Relaxed structures from a DFT study of interstitial H near the interface of amorphous HfO2 on amorphous In2O3

They can include metastable forms and reference structures, such as a clean host or a free molecule. Learned potentials proposed many of the starting structures, and made any amorphous part.

A periodic cell (HHf80In104O316, charge +1), relaxed in HSE06:
501
Lattice="11 11 0 -11 11 0 0 0 26.2338" pbc="T T T"
O -0.127 9.475 0.003
O -0.125 20.512 0.07
Hf -3.254 8.122 0.221
Hf 7.643 8.136 0.232
O -5.137 9.492 0.209
Hf -5.575 5.596 0.303
O -1.463 7.159 0.296
O 5.773 9.45 0.303
O -1.522 18.208 0.35
O 0.026 4.55 0.381
Hf -5.412 16.477 0.368
In 1.82 5.675 0.542
O 3.89 6.429 0.532
O 1.032 11.812 0.542
O -0.073 15.529 0.493
In -1.211 11.172 0.643
In 9.87 11.289 0.61
O -9.914 11.847 0.582
O 7.757 11.834 0.732
O -3.276 11.859 0.735
In 1.757 16.649 0.664
O 3.767 17.571 0.669
O 2.735 3.663 1.007
O 2.672 14.657 0.97
O 2.737 9.713 1.091
O -8.263 9.585 1.195
In 0.737 13.794 1.275
In 0.777 2.932 1.448
In 4.187 8.289 1.384
In -5.256 11.359 1.371
In 5.742 11.353 1.395
O 6.482 7.103 1.635
O -4.567 7.236 1.649
In -6.506 8.403 1.555
O -7.203 12.265 1.605
O 3.786 12.293 1.597
O -2.346 9.336 1.687
O 8.525 9.332 1.734
H 1.959 19.285 1.741
O -1.081 1.992 1.899
In -0.242 8.3 1.89
O -1.121 12.923 1.896
O 1.547 7.218 2.045
In -3.064 13.863 2.048
In 7.952 13.87 2.013
In -0.51 19.42 1.96
O -5.396 15.554 2.137
O 5.539 15.67 2.061
O 1.435 18.546 2.148
In 2.115 11.171 2.445
In -8.89 11.168 2.455
O 6.12 13.056 2.596
O -4.863 12.962 2.678
In -6.808 14.061 2.712
In 4.217 14.09 2.681
O 0.999 4.748 2.904
O -2.712 4.755 2.906
O -2.69 15.757 2.91
O 1.127 16.07 2.86
O 0.233 10.15 3.029
O -5.472 10.007 3.052
O 0.135 21.247 3.106
O 1.358 13.028 3.205
O 1.374 1.963 3.296
In -3.556 9.206 3.33
O 5.599 10.262 3.263
In -4.433 5.896 3.419
O 4.186 7.61 3.377
In 7.382 9.216 3.411
In -4.412 16.895 3.437
O -6.831 7.549 3.473
In -0.856 5.316 3.607
In -0.835 16.35 3.564
O -0.897 7.426 3.742
In 2.345 6.456 3.788
O -0.946 18.446 3.778
In -0.723 1.431 3.922
In -0.698 12.525 3.922
In 2.361 17.519 3.859
O 8.241 13.042 4.091
O 3.486 4.521 4.169
O -2.727 13.116 4.153
O 3.522 15.504 4.162
O -3.764 7.55 4.432
O 7.193 7.545 4.483
O -8.363 10.595 4.511
O 2.629 10.603 4.505
In -4.65 12.036 4.619
In 6.335 12.001 4.563
O 4.377 13.021 4.643
In 1.619 14.658 4.604
In 1.565 3.618 4.664
O -6.634 13.039 4.661
O -0.489 14.513 4.659
O -0.572 3.413 4.763
In -6.834 9.083 4.905
In 4.165 9.086 4.872
O -3.184 10.499 4.894
In 0.756 9.593 4.999
O 7.855 10.474 4.972
In 0.756 20.637 5.063
O 2.204 8.062 5.282
O 2.189 19.096 5.346
O -4.572 5.008 5.393
O -4.569 16.01 5.416
In -2.678 3.551 5.574
O 1.286 5.591 5.573
In -2.021 7.492 5.628
In -2.699 14.62 5.605
O 1.342 16.594 5.601
O -0.33 0.49 5.714
O -1.764 5.467 5.654
O -0.334 11.491 5.65
O -1.736 16.486 5.654
In -2.037 18.506 5.66
In 4.801 14.741 5.809
In -6.218 14.762 5.818
O -5.936 10.705 6.115
In -7.809 11.904 6.137
In 3.192 11.902 6.125
O 5.036 10.693 6.18
O 6.691 13.388 6.243
O -4.312 13.412 6.269
O 1.809 2.55 6.426
O -0.681 8.926 6.416
O 1.795 13.539 6.36
O -0.672 19.913 6.467
O 4.603 7.938 6.637
In -2.039 10.567 6.62
O -6.386 7.945 6.665
In 8.964 10.556 6.685
In -0.232 4.949 7.011
In 2.609 6.75 6.987
In -0.198 15.971 7.004
In 2.639 17.755 7.035
In -4.973 6.351 7.137
O -3.41 7.855 7.149
O 4.175 5.238 7.219
In 6.004 6.367 7.158
O 7.586 7.849 7.18
O 4.196 16.231 7.22
O -1.359 3.125 7.442
O -1.345 14.149 7.401
In 0.323 1.586 7.542
In 0.336 12.587 7.512
O -6.803 13.377 7.458
O 4.191 13.376 7.451
O -9.122 10.919 7.613
O 1.868 10.926 7.614
In -5.284 9.355 7.89
In 5.678 9.359 7.89
In -5.02 12.398 7.907
In 5.978 12.385 7.892
O -3.618 10.778 8.022
O 1.567 5.031 8.142
O 7.375 10.769 8.078
O 1.585 16.031 8.158
O -0.934 6.449 8.288
O -0.925 17.443 8.305
O -0.901 11.12 8.351
O 10.11 11.109 8.404
O 1.648 7.709 8.537
In 2.958 3.626 8.562
O -3.719 5.149 8.602
In 0.38 9.319 8.574
In 2.978 14.628 8.568
O -3.723 16.143 8.605
O 1.66 18.704 8.576
In 0.371 20.297 8.6
O -6.306 10.97 8.986
O 4.69 10.979 9.015
In -2.73 7.183 9.063
O -5.034 7.668 9.097
O 5.937 7.676 9.101
In -2.727 18.175 9.078
O 1.507 13.181 9.35
In -2.289 14.514 9.344
O 1.507 2.175 9.367
In -2.297 3.505 9.359
In -8.34 11.359 9.604
In 2.659 11.37 9.608
O -4.389 13.377 9.627
O 6.606 13.383 9.614
In 0.676 6.085 9.695
O -1.426 8.875 9.667
In 0.686 17.071 9.717
O -1.435 19.866 9.692
O -0.548 4.369 9.987
In -2.38 10.806 9.978
In 8.607 10.801 10.007
O -0.542 15.358 9.984
O 4.053 4.216 10.168
O 4.058 15.225 10.176
In -4.958 15.475 10.186
In 6.046 15.486 10.179
O -9.621 9.979 10.434
O 1.382 9.977 10.419
O -1.686 1.81 10.628
O -1.686 12.813 10.604
O -4.312 10.009 10.768
O 6.674 10.008 10.826
In -5.407 11.793 10.873
In 5.587 11.81 10.879
In 0.363 2.909 11.099
In -5.311 8.004 11.15
In 0.361 13.895 11.095
O -3.059 7.308 11.157
In 5.68 8.001 11.162
O -3.068 18.303 11.165
O -3.171 4.257 11.312
O -7.417 7.44 11.256
O 3.576 7.433 11.265
O -7.376 12.123 11.327
O 3.615 12.15 11.33
O -3.167 15.254 11.308
O 0.463 7.164 11.43
O 0.466 18.166 11.443
O 1.669 4.749 11.539
O 1.671 15.752 11.534
O -5.255 5.909 11.716
O 5.74 5.898 11.72
In -1.302 8.279 11.791
In -1.306 19.27 11.81
In 1.999 8.603 11.853
In 2.005 19.6 11.858
In 3.658 5.42 11.954
O -1.959 10.288 12.044
In 3.662 16.43 11.956
O 9.039 10.279 12.067
In -2.719 13.577 12.426
In 8.283 13.584 12.435
O -4.243 12.157 12.493
O 6.754 12.17 12.498
O 0.98 1.612 12.727
In -3.325 5.88 12.719
O 0.972 12.609 12.73
In -3.322 16.872 12.72
O -0.761 3.689 12.871
In 0.229 5.518 12.944
O -0.761 14.686 12.864
In 0.234 16.514 12.948
In -7.934 13.206 13.034
In 3.055 13.227 13.037
O -6.571 14.704 13.111
O 4.432 14.715 13.112
O -5.174 8.707 13.155
O 5.825 8.688 13.177
In -3.783 10.249 13.235
In 7.202 10.247 13.23
O 0.202 9.059 13.273
In -0.522 10.989 13.345
In 10.508 11.009 13.309
O 0.203 20.063 13.29
O -1.496 6.799 13.378
O -1.491 17.789 13.382
O -7.891 9.091 13.544
O 3.106 9.1 13.536
O -1.72 12.574 14.007
O 9.286 12.57 14.008
O 1.585 3.961 14.243
O 3.987 6.092 14.162
O -3.811 14.447 14.163
O 7.195 14.463 14.168
O 1.592 14.962 14.235
O 3.978 17.103 14.155
Hf 0.13 2.667 14.604
O -4.27 6.001 14.556
O -7.346 12.009 14.607
O 3.657 12.021 14.602
Hf 0.13 13.672 14.592
O -4.246 16.987 14.562
O 0.785 6.458 14.729
Hf -6.481 8.112 14.701
Hf 4.502 8.107 14.706
O -2.249 9.322 14.654
O 8.732 9.273 14.689
O 0.787 17.455 14.731
In -8.748 10.429 14.842
In 2.249 10.447 14.822
Hf -5.594 15.322 14.794
Hf 5.405 15.323 14.793
O 0.52 0.553 15.117
Hf -0.561 8.035 15.109
O 6.906 11.353 15.149
O 0.519 11.57 15.125
Hf -0.551 19.039 15.119
O -4.096 11.356 15.154
Hf 2.431 5.512 15.516
Hf 2.437 16.525 15.519
Hf -3.053 13.209 15.615
Hf 7.944 13.209 15.611
O -1.317 3.632 15.658
O 1.184 8.865 15.714
O -1.317 14.635 15.652
O 1.203 19.837 15.735
O -4.81 8.417 15.798
O 6.146 8.393 15.831
O 3.605 3.872 15.93
O 3.6 14.88 15.932
O -7.124 9.76 16.072
O 3.856 9.769 16.07
Hf -6.063 11.627 16.198
Hf 4.932 11.628 16.196
O -1.782 6.523 16.257
O 3.315 7.21 16.311
O -5.089 13.606 16.266
O 5.904 13.605 16.26
O -1.753 17.534 16.269
O 3.348 18.208 16.32
Hf -3.85 6.831 16.43
Hf -3.841 17.835 16.425
Hf -2.919 10.066 16.48
Hf 8.098 10.08 16.483
O 0.905 2.445 16.602
O -1.847 11.819 16.589
O 9.152 11.835 16.585
O 0.902 13.473 16.601
O -5.287 5.354 16.688
O -5.28 16.356 16.687
O -0.988 9.304 16.885
O -0.943 20.38 16.908
Hf -1.611 4.739 17.29
Hf -1.596 15.743 17.289
Hf 0.102 0.762 17.392
O 1.749 5.06 17.367
Hf 2.253 8.543 17.374
Hf 0.102 11.802 17.398
O 1.759 16.082 17.38
Hf 2.277 19.527 17.399
O -2.966 3.237 17.469
O -4.747 10.707 17.476
O 6.257 10.712 17.47
O -2.955 14.24 17.469
Hf 2.584 3.128 17.639
O -7.326 12.171 17.631
O 3.665 12.174 17.626
Hf 2.579 14.149 17.645
O 7.836 8.373 17.747
O -3.206 8.364 17.764
O -9.459 10.419 17.878
O 1.502 10.431 17.884
Hf -4.753 14.992 17.992
Hf 6.239 14.991 17.995
O 0.662 7.489 18.134
O -3.362 5.615 18.249
O -3.345 16.619 18.24
O 0.669 18.501 18.165
O -6.59 14.446 18.56
O 4.404 14.444 18.567
O -0.386 4.446 18.782
Hf -1.097 8.602 18.808
O -2.511 10.362 18.818
O 8.488 10.366 18.823
O -0.38 15.455 18.792
Hf -1.089 19.615 18.813
O 1.513 1.672 18.949
O 1.51 12.693 18.947
O -0.897 1.528 19.04
O -0.905 12.552 19.049
Hf -4.425 9.662 19.12
Hf 6.576 9.666 19.113
O -7.817 9.041 19.216
O 3.178 9.053 19.179
Hf 1.213 5.82 19.357
O -5.168 7.839 19.44
O 5.85 7.833 19.377
Hf -8.068 11.15 19.377
Hf 2.928 11.16 19.366
Hf 1.213 16.831 19.385
O 2.14 3.891 19.629
O 3.143 6.283 19.571
O 2.139 14.903 19.647
O 3.142 17.289 19.611
O -1.965 7.184 19.91
O -6.021 10.723 19.914
O 4.974 10.71 19.914
O -1.939 18.187 19.922
Hf 0.252 2.915 20.12
Hf 0.249 13.928 20.14
O -4.847 15.452 20.084
O 6.133 15.457 20.089
Hf -3.867 6.386 20.237
O -0.503 9.878 20.246
Hf -3.843 17.387 20.219
O -0.496 20.866 20.266
Hf -2.038 11.573 20.433
Hf 8.961 11.567 20.432
Hf 4.028 7.682 20.494
Hf -6.897 14.652 20.525
Hf 4.098 14.655 20.534
O 0.487 7.397 20.646
Hf -6.981 7.678 20.561
O -3.771 12.779 20.625
O 7.222 12.77 20.611
O 0.513 18.399 20.694
O -7.327 12.688 20.796
O 3.675 12.688 20.794
O -3.797 10.22 21.057
O 7.198 10.209 21.061
O 0.292 4.885 21.179
O -9.06 10.718 21.227
O 1.931 10.737 21.207
O 0.288 15.889 21.201
O -1.387 2.439 21.333
O -2.57 5.109 21.295
O -2.563 16.119 21.309
O -1.385 13.444 21.358
O 5.482 6.653 21.495
Hf 5.646 11.747 21.537
Hf -5.357 11.758 21.537
O -5.539 6.631 21.565
Hf 0.84 9.08 21.717
Hf -1.098 6.507 21.835
Hf -3.553 14.479 21.846
Hf 7.447 14.467 21.836
Hf 0.846 20.073 21.772
Hf -1.086 17.512 21.866
O 1.105 2.441 21.99
O 3.202 4.689 21.982
O -3.198 7.55 22.021
O 2.773 8.058 22.025
O 1.111 13.455 22.003
O 3.216 15.704 22.003
O -3.188 18.556 22.035
O -5.616 13.834 22.147
O 5.386 13.831 22.148
O 2.782 19.049 22.111
O -1.658 11.085 22.382
O 9.341 11.079 22.377
O -0.991 8.488 22.641
O -6.727 10.927 22.741
O 4.271 10.911 22.735
O -0.982 19.485 22.681
Hf -8.502 12.052 22.81
Hf 2.499 12.052 22.805
Hf -2.954 9.528 22.879
Hf 8.052 9.527 22.898
Hf 1.326 4.421 23.003
Hf 1.339 15.427 23.026
O -4.532 4.76 23.214
O 0.656 6.433 23.193
O -4.55 15.772 23.202
O 0.684 17.427 23.218
Hf -0.743 1.746 23.261
Hf -0.746 12.745 23.289
Hf -4.509 6.78 23.412
Hf 6.441 6.796 23.374
O -4.199 11.292 23.524
O 6.789 11.286 23.517
O 8.231 13.721 23.489
O -2.76 13.769 23.526
O -4.849 8.813 23.619
Hf -6.569 15.384 23.629
Hf 4.451 15.374 23.633
O 6.159 8.82 23.66
O 1.139 9.007 23.81
O -10.15 11.543 23.815
O 0.847 11.565 23.822
O -7.994 13.8 23.825
O 3.034 13.794 23.821
O -1.767 6.238 23.925
O 4.528 6.43 23.937
O 1.126 19.976 23.901
O -0.228 3.609 23.988
Hf 2.604 7.298 23.986
O -0.194 14.595 24.048
O -1.725 17.226 23.963
O 4.587 17.399 24.116
Hf 2.599 18.273 24.077
O 2.497 5.208 24.495
Hf -5.968 10.279 24.543
Hf 5.022 10.291 24.544
O 2.513 16.192 24.518
Hf -0.524 7.836 24.684
Hf -0.556 18.838 24.749
O -2.426 8.969 24.798
O 8.57 8.978 24.821
O -7.511 8.925 24.932
O 3.498 8.91 24.906
O -7.841 11.425 24.898
O 3.159 11.432 24.873
O -1.621 12.084 25.029
O 9.394 12.076 24.994
Hf -3.548 12.731 25.091
Hf 7.471 12.723 25.092
In -1.559 4.677 25.304
In -1.588 15.643 25.309
O -4.141 17.55 25.41
O -4.116 6.545 25.46
Hf -9.221 10.108 25.549
Hf 1.758 10.109 25.514
O -6.019 14.888 25.522
O 4.97 14.905 25.548
O 1.273 7.333 25.592
O -5.505 12.13 25.576
O 5.512 12.111 25.59
O 1.229 18.261 25.674
In -7.437 13.243 25.883
In 3.59 13.238 25.876
O -3.064 3.501 26.152
O -3.149 14.549 26.191

A periodic cell (HHf80In104O316, charge -1), relaxed in HSE06:
501
Lattice="11 11 0 -11 11 0 0 0 26.2338" pbc="T T T"
O -1.453 7.134 0.231
Hf -3.337 8.155 0.207
Hf 7.727 8.117 0.274
O 5.787 9.471 0.28
O -1.473 18.186 0.345
O 0.026 4.584 0.373
Hf -5.449 5.572 0.361
O -0.078 15.478 0.44
Hf -5.419 16.483 0.361
O 0.941 0.957 0.517
In 1.827 5.69 0.513
O 3.89 6.446 0.525
O 3.787 17.408 0.487
In -1.213 11.185 0.637
In 9.775 11.288 0.646
O 1.019 11.796 0.581
In 1.741 16.566 0.573
O 7.699 11.905 0.737
O -3.284 11.88 0.767
O 2.721 3.654 1.02
O 2.656 14.613 0.983
O -8.876 9.657 1.098
O 2.75 9.667 1.107
In 0.724 2.944 1.428
In 4.271 8.293 1.386
In -5.29 11.221 1.407
In 5.713 11.35 1.395
In 0.718 13.809 1.405
In -7.447 8.178 1.483
O -4.407 7.063 1.58
O 6.481 7.142 1.633
O -7.259 12.202 1.596
O 3.761 12.262 1.605
O -2.31 9.332 1.664
O 8.627 9.387 1.683
H -6.419 9.514 1.795
O -1.137 2.019 1.936
In -0.278 8.271 1.858
O -1.132 12.906 1.934
In -0.17 19.401 1.859
In -3.103 13.836 2.021
In 7.895 13.883 2.032
O 1.493 7.171 2.056
O -5.437 15.603 2.14
O 5.495 15.644 2.122
O 1.666 18.237 2.108
In -8.952 11.2 2.448
In 2.092 11.125 2.453
O -4.934 12.985 2.577
O 6.077 13.04 2.619
In -6.811 14.036 2.691
In 4.176 14.06 2.698
O 0.921 4.712 2.918
O -2.729 15.734 2.924
O 1.012 15.785 2.9
O 0.226 10.098 3.065
O 0.154 21.199 3.116
O -2.837 4.675 3.174
O 5.649 10.214 3.245
O 1.312 1.959 3.304
O 1.321 12.924 3.288
O 4.202 7.569 3.367
In -3.38 9.268 3.392
In 7.502 9.25 3.365
O -5.201 10.279 3.42
In -4.433 16.915 3.433
In -4.738 6.094 3.467
O -6.721 7.337 3.527
In -0.901 5.348 3.62
In -0.869 16.323 3.558
O -0.976 7.443 3.735
O -0.855 18.434 3.683
In 2.35 6.43 3.771
In 2.343 17.369 3.89
In -0.756 1.463 3.965
In -0.778 12.424 3.961
O 8.205 12.966 4.073
O -2.796 13.093 4.096
O 3.454 4.506 4.154
O 3.447 15.446 4.192
O 7.262 7.566 4.422
O -3.81 7.641 4.475
O -8.286 10.544 4.485
O 2.668 10.557 4.513
In -4.629 12.008 4.576
In 6.315 11.963 4.571
In 1.537 3.607 4.66
O -6.63 13.032 4.657
O 4.348 13.005 4.655
O -0.591 14.418 4.739
In 1.527 14.567 4.651
O -0.628 3.434 4.844
In -6.713 9.04 4.83
In 4.208 9.061 4.845
O -2.934 10.539 4.946
In 0.784 9.573 5.031
O 7.883 10.445 4.989
In 0.816 20.598 5.043
In -2.869 3.714 5.269
O 2.23 8.026 5.276
O 2.237 19.044 5.297
O -4.695 5.1 5.397
O -4.586 16.026 5.407
O 1.249 5.582 5.559
In -2.693 14.602 5.569
O -1.735 16.494 5.648
O 1.298 16.553 5.617
In -1.991 18.521 5.599
O -0.275 0.47 5.707
O -1.82 5.501 5.684
In -2.05 7.521 5.656
O -0.258 11.471 5.706
In 4.749 14.739 5.823
In -6.222 14.752 5.802
O 5.101 10.72 6.142
In -7.78 11.877 6.129
In 3.211 11.879 6.125
O -5.896 10.723 6.221
O -4.3 13.41 6.246
O 6.667 13.478 6.183
O 1.835 2.522 6.399
O 1.831 13.543 6.43
O -0.621 19.886 6.447
O -0.629 8.884 6.474
O 4.657 7.957 6.61
O -6.376 7.955 6.653
In -1.974 10.543 6.721
In 9.029 10.544 6.672
In -0.279 4.877 6.961
In 2.581 6.71 6.964
In -0.226 15.958 7.036
In 2.624 17.753 7.021
In 6.021 6.366 7.139
O 7.624 7.86 7.146
O 4.163 5.248 7.196
In -5.003 6.365 7.179
O -3.416 7.877 7.194
O 4.165 16.227 7.259
O -1.345 14.126 7.429
In 0.359 12.584 7.546
O -6.788 13.387 7.458
O 4.215 13.36 7.469
In 0.353 1.588 7.553
O -1.235 3.083 7.592
O -9.088 10.921 7.638
O 1.91 10.899 7.603
In 5.766 9.357 7.837
In 6.037 12.409 7.832
In -5.293 9.37 7.898
In -5.008 12.379 7.873
O 7.433 10.799 8.05
O 1.53 4.987 8.128
O -3.583 10.775 8.108
O 1.577 16.024 8.171
O -0.968 6.383 8.284
O -0.911 17.429 8.344
O -0.845 11.111 8.418
O 10.16 11.078 8.407
O 1.65 7.674 8.527
In 2.97 3.631 8.552
O -3.74 5.164 8.631
In 0.405 9.301 8.587
In 2.976 14.62 8.562
O -3.708 16.153 8.584
O 1.68 18.693 8.586
In 0.412 20.292 8.611
O 4.758 10.959 8.947
O -6.297 10.995 9.033
In -2.731 7.169 9.08
O -5.067 7.689 9.111
O 5.976 7.674 9.078
In -2.715 18.181 9.062
O 1.519 2.189 9.384
In -2.253 3.532 9.388
O 1.551 13.147 9.372
In -2.277 14.491 9.352
In 2.722 11.33 9.561
In -8.33 11.379 9.634
O -4.39 13.397 9.595
O 6.65 13.375 9.583
In 0.646 6.079 9.653
O -1.416 8.863 9.69
In 0.702 17.053 9.748
O -1.407 19.855 9.693
In -2.371 10.805 10.029
In 8.668 10.796 9.991
O -0.512 15.314 9.979
O 4.07 4.251 10.144
O -0.582 4.45 10.186
O 4.049 15.155 10.211
In -4.94 15.491 10.159
In 6.034 15.451 10.184
O 1.437 9.949 10.389
O -9.604 9.984 10.455
O -1.693 12.798 10.614
O -1.652 1.809 10.652
O 6.739 9.972 10.784
In 5.678 11.764 10.791
O -4.365 10.031 10.864
In -5.428 11.872 10.863
In 0.377 2.888 11.111
In 5.703 8 11.14
In 0.416 13.893 11.118
O -3.07 7.307 11.168
In -5.342 7.996 11.156
O -3.055 18.296 11.158
O -3.195 4.234 11.333
O 3.599 7.435 11.254
O 3.714 12.023 11.279
O -3.158 15.256 11.297
O 3.566 18.43 11.27
O 0.482 7.141 11.414
O -7.395 12.192 11.357
O 1.664 15.799 11.538
O 0.461 18.178 11.456
O 1.722 4.684 11.601
O -5.271 5.894 11.71
O 5.761 5.906 11.706
In -1.297 8.263 11.799
In 2.006 8.59 11.836
In -1.307 19.267 11.812
In 3.686 5.423 11.945
In 1.997 19.599 11.879
In 3.651 16.421 11.966
O -2.001 10.259 12.088
O 9.048 10.278 12.066
In -2.687 13.583 12.418
In 8.286 13.569 12.448
O -4.264 12.222 12.488
O 6.75 12.155 12.477
O 0.96 1.585 12.732
In -3.344 5.872 12.719
In -3.312 16.867 12.714
O 1.151 12.766 12.767
O -0.758 3.668 12.923
In 0.218 5.494 12.887
In 3.204 13.113 12.942
O -0.766 14.685 12.854
In 0.235 16.527 12.994
In -3.903 10.269 13.148
In -7.968 13.289 13.073
O -6.517 14.716 13.109
O 4.417 14.712 13.124
O -5.193 8.658 13.17
O 5.825 8.698 13.162
In 7.212 10.247 13.236
O 0.183 8.992 13.294
In 10.516 11.02 13.296
O 0.198 20.075 13.306
O -1.499 6.766 13.377
O -1.494 17.788 13.39
O 3.102 9.075 13.525
O -7.89 9.102 13.555
In -0.83 10.749 13.731
O -1.706 12.589 14.011
O 9.266 12.55 14.023
O 3.991 6.091 14.15
O 1.654 3.857 14.248
O 7.171 14.444 14.175
O -3.772 14.456 14.177
O 3.983 17.107 14.177
O 1.475 15.131 14.31
Hf 0.179 13.661 14.535
Hf 0.123 2.653 14.62
O -4.268 5.983 14.568
O -2.219 9.32 14.649
O -7.339 12.035 14.603
O 3.688 11.973 14.586
O -4.247 16.994 14.556
O 0.777 6.36 14.723
Hf -6.491 8.124 14.726
Hf 4.508 8.092 14.692
O 8.717 9.283 14.691
O 0.812 17.57 14.736
In 2.235 10.426 14.783
In -8.737 10.464 14.837
Hf -5.56 15.312 14.794
Hf 5.385 15.324 14.807
O 0.512 0.564 15.129
Hf -0.54 7.923 15.134
O -4.089 11.329 15.127
O 0.525 11.543 15.121
Hf -0.541 19.078 15.133
O 6.894 11.352 15.154
Hf 2.459 5.479 15.508
Hf 2.42 16.558 15.532
Hf -3.03 13.204 15.619
Hf 7.929 13.201 15.618
O -1.331 3.613 15.675
O 1.18 8.824 15.693
O -1.298 14.595 15.661
O -4.782 8.422 15.788
O 6.139 8.39 15.827
O 1.208 19.905 15.756
O 3.636 3.861 15.939
O 3.578 14.889 15.925
O -7.105 9.782 16.063
O 3.827 9.752 16.071
Hf -6.059 11.643 16.192
Hf 4.92 11.614 16.202
O -1.797 6.487 16.255
O 3.321 7.189 16.3
O -5.071 13.599 16.259
O 5.884 13.598 16.269
O -1.755 17.531 16.261
O 3.349 18.242 16.342
Hf -3.862 6.815 16.44
Hf -3.835 17.835 16.427
Hf -2.942 10.033 16.493
Hf 8.089 10.082 16.488
O 0.896 2.451 16.623
O -1.831 11.771 16.558
O 9.142 11.834 16.597
O 0.942 13.452 16.561
O -5.307 5.351 16.699
O -5.268 16.351 16.686
O -1.012 9.226 16.865
O -0.952 20.385 16.912
Hf -1.626 4.713 17.305
Hf -1.592 15.735 17.268
Hf 0.093 0.771 17.408
O 1.768 5.052 17.358
Hf 2.273 8.544 17.353
Hf 0.116 11.823 17.402
O 1.744 16.091 17.383
Hf 2.262 19.548 17.414
O -2.983 3.216 17.485
O -4.741 10.724 17.473
O 6.246 10.704 17.473
O -2.95 14.228 17.473
O -7.333 12.172 17.626
O 3.654 12.167 17.625
Hf 2.571 14.161 17.639
Hf 2.588 3.123 17.651
O 7.832 8.376 17.743
O -3.228 8.346 17.77
O -9.475 10.434 17.91
O 1.48 10.423 17.873
Hf -4.744 14.99 17.999
Hf 6.224 14.978 18.001
O 0.675 7.476 18.102
O 0.656 18.51 18.147
O -3.37 5.601 18.242
O -3.342 16.615 18.237
O -6.581 14.436 18.566
O 4.39 14.441 18.563
O -0.379 4.45 18.777
Hf -1.073 8.597 18.81
O -2.506 10.354 18.793
O 8.479 10.373 18.825
O -0.386 15.454 18.776
Hf -1.094 19.623 18.822
O 1.498 12.699 18.937
O -0.904 1.545 19.048
O 1.512 1.686 18.961
O -0.918 12.569 19.031
Hf -4.434 9.676 19.125
Hf 6.571 9.667 19.12
O -7.818 9.066 19.216
O 3.17 9.057 19.167
Hf 1.222 5.827 19.345
O 5.846 7.833 19.366
O -5.185 7.86 19.416
Hf -8.069 11.167 19.394
Hf 2.919 11.16 19.369
Hf 1.197 16.838 19.376
O 2.145 3.9 19.629
O 3.151 6.289 19.563
O 2.129 14.911 19.638
O 3.116 17.319 19.586
O -1.96 7.182 19.888
O -6.022 10.742 19.921
O 4.962 10.698 19.921
O -1.959 18.2 19.915
Hf 0.251 2.928 20.133
Hf 0.239 13.936 20.138
O 6.126 15.448 20.078
O -4.856 15.463 20.082
Hf -3.871 6.396 20.213
O -0.493 9.897 20.227
Hf -3.857 17.389 20.229
O -0.509 20.888 20.264
Hf -2.048 11.579 20.419
Hf 8.948 11.585 20.438
Hf 4.032 7.689 20.493
Hf -6.896 14.665 20.532
Hf 4.09 14.653 20.537
O 0.487 7.412 20.605
Hf -6.995 7.69 20.55
O -3.777 12.795 20.617
O 7.208 12.783 20.609
O 0.489 18.419 20.665
O -7.345 12.707 20.811
O 3.674 12.688 20.771
O -3.786 10.243 21.033
O 7.19 10.225 21.055
O 0.292 4.897 21.171
O -9.075 10.737 21.226
O 1.923 10.752 21.203
O 0.274 15.903 21.179
O -1.401 2.457 21.34
O -2.58 5.115 21.264
O -2.565 16.118 21.296
O -1.396 13.45 21.352
O -5.551 6.616 21.487
O 5.476 6.664 21.496
Hf 5.629 11.758 21.542
Hf -5.35 11.761 21.563
Hf 0.842 9.083 21.706
Hf -1.1 6.509 21.819
Hf 7.419 14.491 21.828
Hf 0.835 20.084 21.756
Hf -3.553 14.483 21.855
Hf -1.107 17.525 21.858
O 1.095 2.468 21.992
O 3.201 4.711 21.981
O -3.212 7.554 21.986
O 2.775 8.075 22.011
O 1.11 13.467 21.985
O 3.191 15.694 21.988
O -3.197 18.556 22.024
O -5.618 13.846 22.149
O 5.367 13.833 22.145
O 2.768 19.072 22.097
O -1.665 11.09 22.362
O 9.319 11.103 22.383
O -0.987 8.489 22.591
O -6.739 10.944 22.739
O 4.249 10.942 22.74
O -1.002 19.505 22.663
Hf -8.496 12.081 22.804
Hf 2.472 12.062 22.821
Hf -2.957 9.53 22.871
Hf 8.028 9.546 22.89
Hf 1.321 4.433 23.011
Hf 1.319 15.441 23.006
O -4.572 4.789 23.175
O 0.687 6.456 23.165
O -4.555 15.796 23.189
O 0.662 17.447 23.192
Hf -0.785 1.788 23.282
Hf -0.775 12.745 23.293
Hf -4.574 6.821 23.356
Hf 6.451 6.821 23.398
O -4.9 8.849 23.499
O -4.21 11.316 23.503
O 6.775 11.311 23.52
O -2.787 13.765 23.538
O 8.199 13.766 23.495
O 6.106 8.848 23.577
Hf -6.568 15.402 23.627
Hf 4.423 15.401 23.644
O 1.14 9.033 23.793
O -10.184 11.584 23.801
O 0.82 11.589 23.824
O -8.006 13.83 23.818
O 3.017 13.804 23.825
O -1.731 6.237 23.87
O 4.532 6.441 23.943
O -1.752 17.221 23.939
O 1.115 19.991 23.864
O -0.247 3.644 23.995
Hf 2.604 7.313 23.975
O -0.223 14.61 24.001
O 4.512 17.45 23.958
Hf 2.582 18.313 24.082
O 2.493 5.226 24.504
Hf 5.011 10.298 24.541
O 2.482 16.204 24.506
Hf -5.972 10.264 24.571
Hf -0.538 7.853 24.663
O -2.401 8.937 24.732
Hf -0.569 18.838 24.722
O 8.485 8.906 24.781
O 3.504 8.917 24.894
O 3.132 11.427 24.884
O -7.865 11.455 24.863
O -7.542 8.937 25.041
O -1.647 12.072 25.022
O 9.329 12.105 25.002
Hf -3.583 12.709 25.117
Hf 7.424 12.785 25.095
In -1.575 4.769 25.337
In -1.609 15.632 25.286
O -4.147 6.585 25.358
O -4.135 17.559 25.422
Hf 1.76 10.08 25.544
Hf -9.376 10.249 25.467
O -6.031 14.9 25.518
O 4.992 14.915 25.533
O 1.291 7.377 25.584
O -5.538 12.131 25.602
O 5.482 12.131 25.583
O 1.186 18.244 25.657
In -7.432 13.241 25.892
In 3.572 13.239 25.877
O -3.11 3.596 26.187
O -0.137 9.478 26.225
O -4.805 9.603 26.198
O -3.174 14.556 26.175
O -0.271 20.534 26.157
